Relaxed surfaces of Th4Nd3N7 (R3)

Miller indices refer to the conventional cell with roughly a = 9.7 Å, c = 8.9 Å. A slab's termination, or an adsorbate's site, needn't be the most stable one. Unless it was free, the lattice is the bulk crystal's, which may come from another functional.

A (12-32) slab (28 N, 12 Nd and 16 Th atoms), relaxed in r2SCAN with the first 28 atoms held:
56
Lattice="8.1636 0 0 1.6344 11.4302 0 0 0 23.5155" pbc="T T F"
N 8.974 5.723 10.394
N 7.361 10.551 10.392
Th 8.135 0.006 10.452
N 2.364 0.797 10.542
Nd 4.896 1.638 10.455
N 7.411 2.418 10.529
Th 1.611 3.286 10.453
N 4.001 4.059 10.469
Nd 6.509 4.892 10.473
Nd 3.253 6.552 10.477
N 5.748 7.45 10.47
Th 8.188 8.153 10.497
N 2.415 9.058 10.475
Th 4.867 9.813 10.464
Th 7.314 2.466 13.046
N 1.644 3.203 12.973
Th 4.053 4.088 13.034
Nd 8.977 5.721 13.036
Th 5.693 7.369 13.035
N 4.892 9.805 12.976
N 0.032 0.103 13.051
Th 2.472 0.805 13.079
N 4.862 1.71 13.056
N 6.446 4.88 13.124
N 3.329 6.5 13.111
N 8.083 8.142 13.051
Nd 2.427 8.975 13.054
Nd 7.335 10.635 13.059
N 4.91 1.59 7.924
N 6.49 5.048 7.948
Th 0.829 5.73 7.947
N 3.315 6.386 7.947
Th 7.315 10.685 7.914
Nd 2.418 0.814 8.03
Nd 7.321 2.451 8.035
N 1.723 3.476 8.037
Th 4.11 4.056 7.989
Th 5.673 7.328 7.969
Nd 2.454 9.007 8.014
N 5.007 9.757 8.034
N 9.612 11.388 8.047
N 8.051 8.061 8.079
N 2.312 0.751 15.489
Nd 4.863 1.595 15.519
N 7.346 2.468 15.464
Nd 1.64 3.279 15.485
N 4.159 4.284 15.468
Th 3.221 6.551 15.55
N 5.722 7.186 15.455
Th 8.151 8.201 15.533
Nd 4.886 9.825 15.477
Th 8.144 0.008 15.567
Th 6.54 4.886 15.582
N 8.964 5.849 15.572
N 2.285 8.959 15.579
N 7.496 10.572 15.574

A (02-21) slab (21 N, 9 Nd and 12 Th atoms), relaxed in r2SCAN with the first 16 atoms held:
42
Lattice="8.1636 0 0 -2.4474 7.7881 0 0 0 26.6967" pbc="T T F"
Nd 0.806 6.267 11.309
N 3.301 7.116 11.599
Th -2.423 7.77 11.858
N 2.415 0.843 12.137
Th 4.867 1.56 12.377
N 7.361 2.279 12.553
Th 1.605 3.094 12.904
N 3.998 3.811 13.251
Nd 6.53 4.634 13.447
N 0.882 5.344 13.775
Th 3.246 6.189 13.992
N 5.636 6.913 14.263
Nd -0.021 7.698 14.543
N 4.892 0.719 14.744
Nd 7.335 1.474 15.098
N 1.667 2.324 15.388
Th 1.665 4.944 8.123
N -0.523 4.437 8.18
N 3.956 5.852 8.58
Th -1.748 6.29 8.574
N 0.965 6.984 8.891
Th 5.686 0.144 9.183
N -0.063 0.671 9.561
Nd 2.473 1.54 9.754
N 4.971 2.26 10.106
Th -0.813 3.177 10.101
N 1.606 3.934 10.262
Nd 4.061 4.647 10.76
N -1.667 5.522 10.79
Th 4.128 3.03 15.617
N 6.533 3.839 16.082
Th 0.765 4.621 16.207
N 3.237 5.258 16.562
Th 5.671 6.199 16.693
N -0.174 6.888 16.876
Nd 2.453 7.733 17.125
N 7.429 0.688 17.43
Th 1.656 1.314 17.702
N 3.959 2.249 17.902
Nd 6.664 2.819 18.289
N 0.953 3.438 18.275
Nd 3.128 4.269 18.796

A (21-31) slab (28 N, 12 Nd and 16 Th atoms), relaxed in r2SCAN with the first 20 atoms held:
56
Lattice="6.324 0 0 3.1647 12.7775 0 0 0 27.326" pbc="T T F"
Th 8.45 10.926 11.654
N 7.346 8.623 11.781
Th 6.314 6.29 12.05
N 5.23 3.948 12.375
Th 4.2 1.6 12.491
N 6.411 12.049 12.667
Nd 5.251 9.659 12.926
N 4.259 7.23 13.163
Th 3.137 4.981 13.333
N 2.134 2.688 13.553
Nd 1.059 0.285 13.773
N 3.093 10.73 14.012
Nd 2.102 8.353 14.177
N 7.311 5.952 14.342
Th 6.34 3.625 14.636
N 5.236 1.322 14.762
Th 7.369 11.767 15.031
N 6.285 9.424 15.356
Th 5.255 7.076 15.472
N 4.301 4.748 15.648
Nd 1.904 2.012 7.901
Nd 3.03 10.249 8.299
N 4.027 12.65 8.365
Th 7.427 5.603 8.695
N 8.17 7.841 8.689
N 6.453 3.063 8.92
Th 5.261 0.854 9.123
N 7.515 11.139 9.43
Th 6.355 8.855 9.576
N 5.604 6.498 9.76
Nd 4.327 4.183 9.932
N 3.134 1.752 10.042
Th 5.262 12.249 10.347
N 4.153 9.974 10.378
N 2.027 5.293 10.814
Nd 3.216 7.57 10.761
Nd 1.081 2.889 11.225
N 6.248 0.495 11.294
Nd 3.149 2.352 15.852
N 5.325 12.679 16.31
Th 4.146 10.463 16.354
Nd 2.094 5.8 16.724
N 3.224 8.15 16.719
N 1.069 3.417 17.143
N 8.211 11.452 17.239
Nd 6.312 1.059 17.32
Th 7.314 9.129 17.555
N 6.092 6.895 17.697
Th 5.268 4.477 17.936
N 4.098 2.286 18.196
N 5.448 10.175 18.319
Th 6.248 12.469 18.493
N 3.383 5.334 18.776
Nd 4.255 7.722 18.843
N 1.501 1.095 19.145
Th 2.26 3.183 19.21

A (11-23) slab (35 N, 15 Nd and 20 Th atoms), relaxed in r2SCAN with the first 26 atoms held:
70
Lattice="6.324 0 0 -1.0549 15.0179 0 0 0 28.0681" pbc="T T F"
Th 4.23 11.4 11.851
N 5.201 2.07 12.042
Nd 5.261 7.895 12.175
N 5.198 13.717 12.332
Nd 0.004 4.441 12.524
N 0.024 10.212 12.649
Th 1.028 0.95 12.883
N 1.094 6.752 13.166
Nd 1.031 12.508 13.263
N 2.191 3.22 13.396
Th 2.09 9.025 13.6
N 2.065 14.892 13.792
Th 3.149 5.533 13.963
N 3.127 11.246 14.151
Th 4.23 2.078 14.387
N 4.146 7.766 14.578
Nd 4.206 13.591 14.712
N 5.198 4.395 14.869
Nd 5.273 10.137 15.061
N 0.024 0.89 15.185
Th -0.027 6.647 15.42
N 0.039 12.448 15.703
Nd 1.031 3.186 15.799
N 1.136 8.916 15.932
Th 1.035 14.721 16.136
N 2.065 5.57 16.328
Th 2.361 4.761 7.891
Nd 3.314 1.138 8.286
N 2.422 10.517 8.43
N 3.346 6.652 8.606
Th 3.272 12.577 8.564
N 3.999 3.565 8.84
Th 4.084 9.054 8.894
N 4.021 14.875 9.233
Th 5.331 5.703 9.428
N 5.067 11.387 9.57
Nd -0.053 2.173 9.677
N 1.21 4.565 9.887
N -0.259 8.045 9.851
Nd -0.084 13.827 10.019
Th 0.965 10.29 10.204
N 2.162 1.065 10.462
N 2.222 12.532 10.699
Nd 2.062 6.807 10.785
Th 3.131 3.31 11.097
N 3.112 9.153 11.097
Th 3.109 14.851 11.456
N 4.204 5.576 11.57
Th 2.107 11.238 16.475
N 3.14 1.959 16.806
Th 3.212 7.792 16.891
Nd 4.245 4.268 17.231
N 3.08 13.477 17.207
N 4.16 10.08 17.548
Nd 5.327 0.855 17.788
N 5.188 6.547 17.899
N 0.241 3.116 18.091
Th 5.264 12.324 18.107
Nd 0.052 8.861 18.3
N 0.122 14.606 18.297
Th 0.999 5.393 18.601
N 1.109 11.144 18.669
N 2.223 7.488 19.03
Th 2.191 2.027 19.067
N 2.92 4.353 19.303
Th 2.117 13.507 19.478
N 3.827 0.616 19.562
Nd 3.021 10.056 19.753
N 3.868 12.15 19.874
Nd 3.965 6.347 20.036
